Relaxed structures from a DFT study of one Sb atom on free-standing monolayer 1H-MoTe2 with one Te vacancy in the upper face

They can include metastable forms and reference structures, such as a clean host or a free molecule. Learned potentials proposed many of the starting structures, and made any amorphous part.

A slab (Mo21SbTe41, net moment 1 μB), relaxed in r2SCAN+rVV10:
63
Lattice="15.928 3.0653 0 -10.6187 12.2614 0 0 0 18" pbc="T T F"
Te 15.899 3.085 7.136
Te -1.797 3.098 7.152
Te 1.746 3.097 7.152
Te 5.284 3.085 7.191
Te 8.82 3.08 7.189
Te 12.371 3.079 7.189
Te 7.058 6.15 7.19
Te -3.57 6.157 7.184
Te -0.03 6.152 7.197
Te 3.516 6.152 7.187
Te 10.597 6.15 7.193
Te -5.338 9.213 7.188
Te -1.806 9.219 7.186
Te 1.739 9.219 7.189
Te 5.281 9.208 7.184
Te 8.82 9.218 7.192
Te -7.12 12.28 7.195
Te -3.569 12.279 7.189
Te -0.036 12.275 7.185
Te 3.506 12.271 7.17
Te 7.046 12.277 7.181
Mo 14.191 4.13 8.944
Mo 5.284 1.043 8.983
Mo 1.676 1.071 8.951
Mo -3.543 4.109 8.977
Mo -0.023 4.073 8.97
Mo 3.498 4.1 8.978
Mo 7.054 4.109 8.988
Mo 10.591 4.101 8.98
Mo -5.335 7.169 8.987
Mo -1.809 7.18 8.985
Mo 1.75 7.177 8.983
Mo 5.286 7.165 8.986
Mo 8.825 7.175 8.986
Mo -7.114 10.218 8.981
Mo -3.572 10.239 8.988
Mo -0.038 10.235 8.985
Mo 3.519 10.239 8.979
Mo 7.039 10.236 8.982
Mo -1.798 13.299 8.988
Mo 1.747 13.276 8.976
Mo 5.266 13.335 8.962
Te 12.409 3.084 10.745
Te -7.156 12.289 10.748
Te -1.776 3.064 10.779
Te 1.726 3.068 10.784
Te 5.276 3.084 10.777
Te 8.828 3.083 10.784
Te -3.565 6.147 10.784
Te -0.029 6.138 10.762
Te 3.511 6.144 10.779
Te 10.605 6.148 10.773
Te 7.058 6.151 10.785
Te -5.344 9.215 10.783
Te -1.803 9.217 10.787
Te 1.744 9.222 10.777
Te 5.279 9.213 10.781
Te 8.815 9.222 10.781
Te -3.576 12.281 10.786
Te -0.026 12.279 10.782
Te 3.525 12.293 10.777
Te 7.024 12.298 10.771
Sb 15.897 3.081 10.864

A slab (Mo21SbTe41, net moment 1 μB), relaxed in r2SCAN+rVV10:
63
Lattice="15.928 3.0653 0 -10.6187 12.2614 0 0 0 18" pbc="T T F"
Te -0.002 0.032 7.135
Te -1.764 3.088 7.193
Te 1.774 3.098 7.178
Te 5.314 3.101 7.184
Te 8.843 3.1 7.186
Te 12.374 3.095 7.152
Te -3.54 6.164 7.186
Te 0 6.165 7.187
Te 3.537 6.161 7.19
Te 7.075 6.169 7.189
Te 10.616 6.166 7.19
Te -5.304 9.225 7.184
Te -1.772 9.221 7.184
Te 1.763 9.224 7.183
Te 5.305 9.233 7.191
Te 8.851 9.231 7.189
Te -7.074 12.295 7.174
Te -3.544 12.29 7.188
Te -0.003 12.292 7.195
Te 3.527 12.288 7.153
Te 7.076 12.306 7.189
Mo 14.166 4.051 8.948
Mo 5.258 13.357 8.945
Mo 1.741 1.031 8.962
Mo 5.303 1.061 8.98
Mo -3.542 4.123 8.981
Mo 0.02 4.123 8.98
Mo 3.545 4.11 8.981
Mo 7.081 4.127 8.985
Mo 10.629 4.109 8.977
Mo -5.308 7.186 8.987
Mo -1.772 7.181 8.986
Mo 1.769 7.189 8.985
Mo 5.302 7.187 8.985
Mo 8.844 7.187 8.987
Mo -3.537 10.244 8.984
Mo -0.004 10.238 8.983
Mo -7.062 10.266 8.977
Mo 3.526 10.269 8.976
Mo 7.08 10.253 8.98
Mo -1.78 13.32 8.982
Mo 1.794 13.334 8.969
Te -1.753 3.053 10.747
Te 7.052 12.335 10.746
Te 1.766 3.07 10.773
Te 5.31 3.098 10.781
Te 8.853 3.1 10.779
Te 12.41 3.092 10.781
Te -3.538 6.157 10.785
Te 0.001 6.159 10.78
Te 3.535 6.156 10.78
Te 7.074 6.169 10.784
Te 10.622 6.159 10.776
Te -5.311 9.231 10.782
Te -1.772 9.224 10.785
Te 1.769 9.233 10.782
Te 5.302 9.241 10.773
Te 8.845 9.236 10.783
Te -7.102 12.301 10.774
Te -3.548 12.292 10.777
Te 0.008 12.299 10.761
Te 3.544 12.321 10.779
Sb 0.001 0.033 10.865

A slab (Mo21SbTe41, net moment 3 μB), relaxed in r2SCAN+rVV10:
63
Lattice="15.928 3.0653 0 -10.6187 12.2614 0 0 0 18" pbc="T T F"
Sb 15.906 3.088 6.024
Te 1.778 3.139 8.219
Te 12.331 3.079 8.213
Te -1.778 3.156 8.198
Te -7.043 12.281 8.218
Te 3.494 12.257 8.211
Te 7.127 12.257 8.201
Te 8.819 3.095 8.295
Te -3.54 6.185 8.289
Te 3.547 6.181 8.299
Te 7.078 6.161 8.308
Te -1.771 9.232 8.292
Te 1.751 9.217 8.29
Te 8.864 9.208 8.294
Te -3.529 12.287 8.296
Te 5.289 3.087 8.424
Te -0.002 6.152 8.417
Te 10.636 6.154 8.42
Te -5.319 9.238 8.417
Te 5.31 9.247 8.42
Te 0.008 12.3 8.416
Te -0.005 0.029 8.838
Mo 13.887 4.3 10.041
Mo 5.327 12.989 10.041
Mo 2.024 1.2 10.064
Mo -0.003 3.972 10.107
Mo 10.616 3.991 10.116
Mo -3.416 4.183 10.117
Mo 3.424 4.175 10.123
Mo 7.135 4.155 10.134
Mo -5.31 7.096 10.126
Mo 5.312 7.113 10.132
Mo -1.849 7.234 10.126
Mo 1.845 7.23 10.128
Mo 8.786 7.219 10.131
Mo -0.002 10.161 10.127
Mo -7.208 10.324 10.109
Mo -3.461 10.295 10.128
Mo 3.425 10.317 10.115
Mo 7.192 10.323 10.117
Mo -5.322 13.185 10.124
Mo -1.848 13.361 10.129
Mo 1.891 13.386 10.108
Te 5.276 3.079 11.835
Te -0.003 6.135 11.826
Te 10.653 6.146 11.823
Te -5.335 9.244 11.826
Te 5.309 9.267 11.825
Te 0.025 12.309 11.829
Te -1.745 3.076 11.975
Te 1.741 3.074 11.972
Te 8.841 3.096 11.963
Te 12.424 3.103 11.96
Te -3.537 6.168 11.958
Te 3.54 6.171 11.961
Te 7.079 6.164 11.962
Te -1.77 9.23 11.964
Te 1.764 9.23 11.961
Te 8.854 9.224 11.959
Te -7.118 12.282 11.976
Te -3.54 12.29 11.961
Te 3.56 12.323 11.962
Te 7.071 12.325 11.973

A slab (Mo21SbTe41, net moment 1 μB), relaxed in r2SCAN+rVV10:
63
Lattice="15.928 3.0653 0 -10.6187 12.2614 0 0 0 18" pbc="T T F"
Te -0.001 0.001 7.135
Te -1.776 3.071 7.173
Te 1.759 3.057 7.19
Te 5.306 3.061 7.191
Te 8.849 3.066 7.19
Te 12.383 3.071 7.178
Te -3.537 6.13 7.188
Te -0.002 6.138 7.183
Te 3.534 6.133 7.188
Te 7.073 6.126 7.189
Te 10.61 6.136 7.183
Te -5.308 9.197 7.195
Te -1.764 9.199 7.184
Te 1.767 9.197 7.186
Te 5.306 9.195 7.19
Te 8.848 9.192 7.186
Te -7.069 12.256 7.151
Te -3.535 12.26 7.182
Te -0.004 12.262 7.186
Te 3.542 12.274 7.192
Te 7.086 12.253 7.152
Mo 1.76 0.955 8.946
Mo 5.362 13.327 8.947
Mo -0.025 4.096 8.977
Mo 3.535 4.088 8.98
Mo 7.079 4.083 8.985
Mo 10.621 4.099 8.98
Mo 14.189 4.076 8.962
Mo -5.311 7.144 8.982
Mo 12.383 7.145 8.979
Mo -1.768 7.16 8.984
Mo 1.765 7.155 8.986
Mo 5.308 7.15 8.986
Mo 8.839 7.152 8.985
Mo -7.109 10.234 8.968
Mo -3.529 10.223 8.983
Mo 0.002 10.22 8.986
Mo 3.535 10.217 8.98
Mo 7.081 10.235 8.977
Mo -5.321 13.264 8.976
Mo -1.775 13.283 8.985
Mo 1.754 13.301 8.979
Te 1.746 3.022 10.745
Te 3.567 12.301 10.747
Te -1.768 3.044 10.774
Te 5.3 3.055 10.772
Te 8.855 3.067 10.779
Te 12.411 3.078 10.772
Te -3.537 6.126 10.777
Te -0.004 6.13 10.782
Te 3.533 6.125 10.782
Te 7.074 6.126 10.784
Te 10.615 6.134 10.781
Te -5.32 9.203 10.761
Te -1.767 9.199 10.784
Te 1.772 9.203 10.784
Te 5.309 9.203 10.775
Te 8.843 9.2 10.778
Te -7.106 12.254 10.78
Te -3.546 12.261 10.781
Te 0.001 12.266 10.78
Te 7.071 12.286 10.78
Sb -0.004 0.003 10.865

A slab (Mo21SbTe41, net moment 1 μB), relaxed in r2SCAN+rVV10:
63
Lattice="15.928 3.0653 0 -10.6187 12.2614 0 0 0 18" pbc="T T F"
Sb 14.127 4.017 6.52
Te -1.748 3.588 7.357
Te -10.05 12.137 7.378
Te 1.908 3.128 7.643
Te 11.873 2.894 7.743
Te 10.524 6.155 7.74
Te 0.088 6.275 7.739
Te 7.213 12.169 7.676
Te -6.89 12.284 7.731
Te 5.306 3.107 7.845
Te 8.673 3.064 7.839
Te -3.602 6.19 7.778
Te -5.264 9.203 7.809
Te -1.79 9.176 7.829
Te 1.802 9.289 7.841
Te 5.297 9.264 7.849
Te -0.166 12.135 7.752
Te 3.531 12.407 7.792
Te 3.569 6.212 7.854
Te 7.05 6.178 7.901
Te 8.842 9.205 7.852
Te -3.548 12.263 7.857
Mo 14.211 2.891 9.347
Mo 1.866 1.043 9.382
Mo 0.122 4.091 9.369
Mo 12.351 7.086 9.444
Mo 5.559 13.413 9.372
Mo -7.067 10.249 9.55
Mo 1.509 13.186 9.549
Mo 5.308 1.052 9.646
Mo 3.529 4.118 9.602
Mo 10.432 4.176 9.598
Mo -1.764 7.104 9.574
Mo -5.317 7.186 9.627
Mo 1.788 7.236 9.625
Mo 8.876 7.18 9.649
Mo -3.54 10.217 9.643
Mo -0.034 10.209 9.637
Mo 7.078 10.279 9.625
Mo 3.564 10.364 9.611
Mo -1.793 13.266 9.648
Mo 7.012 4.106 9.683
Mo 5.301 7.24 9.672
Te -1.619 2.42 10.633
Te 3.638 12.629 11.222
Te 1.697 2.989 11.283
Te 12.278 3.015 11.291
Te -3.51 6.006 11.326
Te 0.013 6.018 11.309
Te -7.195 12.287 11.349
Te 3.513 6.165 11.428
Te 10.702 6.16 11.407
Te -1.78 9.117 11.411
Te -5.337 9.225 11.413
Te 8.845 9.246 11.433
Te 1.808 9.291 11.421
Te 5.287 9.327 11.444
Te -3.573 12.26 11.447
Te 7.064 12.41 11.372
Te 5.235 3.09 11.459
Te 8.79 3.077 11.457
Te 7.078 6.189 11.453
Te -0.07 12.211 11.48

A slab (Mo21SbTe41, net moment 1 μB), relaxed in r2SCAN+rVV10:
63
Lattice="15.928 3.0653 0 -10.6187 12.2614 0 0 0 18" pbc="T T F"
Sb 15.888 3.073 6.026
Te -1.798 3.138 8.197
Te 1.757 3.122 8.218
Te 12.31 3.061 8.211
Te 3.473 12.239 8.209
Te 7.106 12.239 8.2
Te -7.063 12.263 8.216
Te 8.799 3.077 8.294
Te 7.057 6.143 8.306
Te -3.561 6.167 8.287
Te 3.527 6.163 8.298
Te -1.792 9.214 8.29
Te 1.73 9.199 8.288
Te 8.843 9.19 8.293
Te -3.55 12.269 8.294
Te 5.268 3.069 8.422
Te -0.022 6.134 8.415
Te 10.615 6.136 8.419
Te -5.34 9.22 8.416
Te 5.289 9.229 8.419
Te -0.013 12.282 8.415
Te 15.903 3.077 8.84
Mo 13.865 4.283 10.04
Mo 5.307 12.97 10.039
Mo 2.005 1.183 10.063
Mo -0.024 3.954 10.106
Mo 10.596 3.973 10.115
Mo 7.115 4.137 10.133
Mo -3.437 4.165 10.115
Mo 3.403 4.158 10.122
Mo -5.331 7.078 10.124
Mo 5.291 7.095 10.13
Mo -1.87 7.216 10.124
Mo 1.824 7.212 10.126
Mo 8.765 7.201 10.129
Mo -0.023 10.143 10.125
Mo -7.229 10.306 10.107
Mo -3.482 10.277 10.127
Mo 3.404 10.299 10.114
Mo 7.172 10.305 10.116
Mo -5.342 13.167 10.122
Mo -1.869 13.344 10.127
Mo 1.871 13.369 10.107
Te 5.255 3.061 11.833
Te -0.024 6.117 11.824
Te 10.632 6.129 11.822
Te -5.356 9.225 11.824
Te 5.289 9.249 11.823
Te 0.005 12.291 11.827
Te -1.766 3.058 11.973
Te 1.721 3.056 11.971
Te 8.82 3.078 11.962
Te 12.403 3.085 11.959
Te 7.058 6.146 11.96
Te -3.557 6.151 11.956
Te 3.519 6.153 11.959
Te -1.791 9.212 11.962
Te 1.743 9.212 11.959
Te 8.834 9.206 11.957
Te -7.138 12.264 11.974
Te -3.56 12.272 11.959
Te 3.539 12.306 11.961
Te 7.051 12.306 11.971

A slab (Mo21SbTe41, net moment 1 μB), relaxed in r2SCAN+rVV10:
63
Lattice="15.928 3.0653 0 -10.6187 12.2614 0 0 0 18" pbc="T T F"
Te 5.104 15.216 6.974
Te -1.801 3.133 7.22
Te 12.251 3.066 7.172
Te -3.462 12.181 7.241
Te 3.477 12.186 7.163
Te 7.146 12.2 7.207
Te 8.726 3.041 7.303
Te -3.543 6.101 7.294
Te 7.006 6.076 7.331
Te 10.556 6.103 7.302
Te -0.001 6.197 7.292
Te 3.506 6.248 7.254
Te -5.241 9.134 7.295
Te -1.766 9.171 7.292
Te 1.733 9.21 7.287
Te 5.291 9.194 7.304
Te 8.838 9.156 7.308
Te -0.015 12.265 7.297
Te 1.681 3.159 7.373
Te -7.035 12.143 7.369
Te 5.108 2.961 7.487
Mo 14.01 4.12 8.911
Mo 5.286 13.145 8.9
Mo 1.813 13.318 9.016
Mo 7 4.044 9.142
Mo 10.537 4.032 9.067
Mo -0.121 4.211 9.11
Mo -5.29 7.106 9.095
Mo 8.787 7.121 9.102
Mo 12.367 7.111 9.074
Mo -1.774 7.15 9.1
Mo 1.765 7.212 9.124
Mo 5.266 7.16 9.118
Mo -7.023 10.051 9.102
Mo -3.492 10.195 9.114
Mo -0.015 10.213 9.092
Mo 3.496 10.237 9.07
Mo 7.068 10.23 9.075
Mo -1.797 13.269 9.103
Mo 3.082 1.782 9.247
Mo 3.392 4.411 9.172
Mo -5.099 13.005 9.164
Sb 0.642 0.374 9.533
Te -1.792 2.985 10.849
Te 12.414 3.076 10.816
Te 0.06 12.298 10.842
Te 3.58 12.339 10.82
Te 7.025 12.291 10.846
Te 5.149 2.975 10.873
Te 8.799 3.042 10.912
Te -3.538 6.066 10.886
Te 7.027 6.104 10.914
Te 10.58 6.085 10.863
Te -0.03 6.207 10.933
Te -5.247 9.106 10.914
Te -1.747 9.171 10.911
Te 5.291 9.245 10.873
Te 8.823 9.183 10.878
Te 1.755 9.265 10.909
Te 1.66 3.304 11.009
Te 3.519 6.312 11.026
Te -6.917 12.047 11
Te -3.392 12.166 11.014

A slab (Mo21SbTe41, net moment 1 μB), relaxed in r2SCAN+rVV10:
63
Lattice="15.928 3.0653 0 -10.6187 12.2614 0 0 0 18" pbc="T T F"
Te -1.752 3.099 7.182
Te 1.798 3.103 7.178
Te 5.327 3.08 7.222
Te 8.862 3.078 7.191
Te 12.392 3.074 7.178
Te 0.021 6.145 7.222
Te 7.104 6.146 7.195
Te 10.647 6.14 7.222
Te -3.517 6.154 7.191
Te 3.567 6.157 7.192
Te -5.285 9.214 7.222
Te -1.746 9.212 7.194
Te 1.788 9.206 7.19
Te 5.337 9.217 7.223
Te 8.881 9.203 7.192
Te -7.036 12.273 7.181
Te -3.507 12.275 7.19
Te 0.027 12.276 7.222
Te 3.552 12.263 7.181
Te 7.12 12.261 7.179
Sb 0.026 0.016 7.403
Mo 1.897 1.102 9.003
Mo -3.494 4.127 8.998
Mo 0.024 4.074 8.995
Mo 3.54 4.128 8.998
Mo 7.113 4.11 8.997
Mo 10.633 4.068 8.998
Mo 14.077 4.158 9.004
Mo -5.285 7.149 8.999
Mo -1.766 7.179 8.999
Mo 1.811 7.177 8.998
Mo 5.336 7.156 8.997
Mo 8.862 7.172 8.997
Mo -7.079 10.248 8.995
Mo -3.496 10.246 8.999
Mo 0.025 10.21 8.998
Mo 3.532 10.24 8.998
Mo 7.138 10.241 8.999
Mo 5.339 13.179 9.004
Mo -5.274 13.268 8.998
Mo -1.762 13.309 8.998
Mo 1.82 13.314 8.995
Te 0.026 0.016 10.691
Te -1.753 3.103 10.819
Te 1.801 3.106 10.821
Te 5.325 3.078 10.773
Te 8.862 3.079 10.804
Te 12.388 3.074 10.822
Te 0.022 6.141 10.774
Te 7.104 6.146 10.8
Te 10.649 6.14 10.774
Te -3.518 6.154 10.806
Te 3.568 6.156 10.804
Te -5.288 9.216 10.774
Te -1.746 9.212 10.803
Te 1.789 9.206 10.806
Te 5.336 9.219 10.774
Te 8.88 9.202 10.804
Te -7.032 12.273 10.819
Te -3.508 12.276 10.806
Te 0.03 12.278 10.773
Te 3.549 12.26 10.819
Te 7.122 12.259 10.822

A slab (Mo21SbTe41, net moment 1 μB), relaxed in r2SCAN+rVV10:
63
Lattice="15.928 3.0653 0 -10.6187 12.2614 0 0 0 18" pbc="T T F"
Sb 5.307 15.324 7.136
Te -1.751 3.047 7.219
Te 1.751 3.049 7.219
Te 5.301 3.064 7.226
Te 8.856 3.065 7.218
Te -3.538 6.128 7.219
Te -0.003 6.119 7.239
Te 3.537 6.126 7.221
Te 7.085 6.132 7.216
Te 10.631 6.13 7.228
Te -5.317 9.197 7.221
Te -1.776 9.199 7.215
Te 1.77 9.203 7.223
Te 5.307 9.193 7.22
Te 8.843 9.204 7.221
Te -3.549 12.263 7.216
Te 0 12.26 7.219
Te 3.554 12.275 7.226
Te 7.054 12.277 7.228
Te 12.436 3.068 7.255
Te -7.13 12.269 7.253
Mo 5.31 1.021 9.02
Mo -3.517 4.089 9.024
Mo -0.001 4.054 9.031
Mo 3.522 4.084 9.024
Mo 7.081 4.09 9.014
Mo 10.619 4.084 9.02
Mo 5.312 7.145 9.015
Mo -5.308 7.15 9.016
Mo -1.781 7.162 9.017
Mo 1.776 7.158 9.018
Mo 8.852 7.158 9.015
Mo -7.089 10.199 9.021
Mo -3.544 10.222 9.015
Mo -0.01 10.217 9.016
Mo 3.546 10.218 9.021
Mo 7.066 10.217 9.02
Mo -1.772 13.281 9.014
Mo 1.773 13.259 9.023
Mo 5.301 13.316 9.038
Mo 1.703 1.05 9.053
Mo 14.219 4.115 9.054
Te 1.771 3.079 10.848
Te 5.31 3.066 10.809
Te 8.848 3.062 10.812
Te 12.4 3.061 10.81
Te -3.542 6.138 10.818
Te -0.003 6.133 10.804
Te 3.542 6.135 10.815
Te 7.085 6.131 10.811
Te 10.623 6.132 10.809
Te -5.31 9.195 10.814
Te -1.778 9.202 10.817
Te 1.766 9.2 10.812
Te 5.307 9.188 10.816
Te 8.847 9.199 10.811
Te -7.094 12.26 10.809
Te -3.542 12.261 10.814
Te -0.008 12.258 10.816
Te 3.535 12.254 10.827
Te 7.075 12.256 10.822
Te -1.771 3.079 10.85
Te 15.925 3.066 10.864

A slab (Mo21SbTe41, net moment 1 μB), relaxed in r2SCAN+rVV10:
63
Lattice="15.928 3.0653 0 -10.6187 12.2614 0 0 0 18" pbc="T T F"
Te 12.345 3.047 7.106
Te 3.5 6.263 7.107
Te -3.47 12.182 7.106
Te 3.527 12.266 7.13
Te 8.764 3.042 7.198
Te -1.789 3.075 7.195
Te 1.641 3.193 7.209
Te -3.54 6.092 7.178
Te 7.008 6.082 7.198
Te 10.586 6.082 7.228
Te -0.023 6.223 7.168
Te -5.262 9.12 7.201
Te 8.849 9.142 7.203
Te -1.778 9.179 7.188
Te 1.736 9.232 7.174
Te 5.286 9.221 7.235
Te -7.076 12.112 7.226
Te 7.108 12.195 7.156
Te 0.014 12.279 7.243
Te 5.106 2.964 7.327
Sb 0.118 0.048 7.493
Mo 3.058 1.798 9.04
Mo 6.994 4.049 9
Mo 10.591 3.995 8.99
Mo 13.917 4.116 8.981
Mo -0.106 4.266 9.008
Mo 3.374 4.416 9.012
Mo -5.275 7.081 8.996
Mo 5.254 7.141 8.994
Mo 8.784 7.099 8.994
Mo 12.377 7.149 8.997
Mo -1.793 7.15 8.996
Mo 1.758 7.21 8.999
Mo -7.05 10.033 9.006
Mo -3.508 10.211 8.999
Mo -0.019 10.19 8.992
Mo 7.111 10.208 8.996
Mo 3.455 10.263 8.99
Mo -5.131 13 9.01
Mo 5.306 13.04 8.978
Mo -1.829 13.269 8.992
Mo 1.842 13.348 8.985
Te 0.218 0.115 10.271
Te 5.12 2.97 10.699
Te 0.023 12.283 10.736
Te 8.774 3.041 10.789
Te -1.797 3.067 10.8
Te 1.656 3.26 10.846
Te -3.541 6.092 10.814
Te 7.01 6.087 10.793
Te 10.586 6.078 10.759
Te -0.026 6.238 10.834
Te -5.255 9.11 10.8
Te 8.849 9.14 10.788
Te -1.773 9.181 10.803
Te 1.739 9.242 10.813
Te 5.282 9.225 10.751
Te -7.008 12.089 10.825
Te 7.094 12.193 10.836
Te 3.53 12.273 10.836
Te 12.348 3.044 10.862
Te 3.508 6.283 10.894
Te -3.448 12.181 10.893
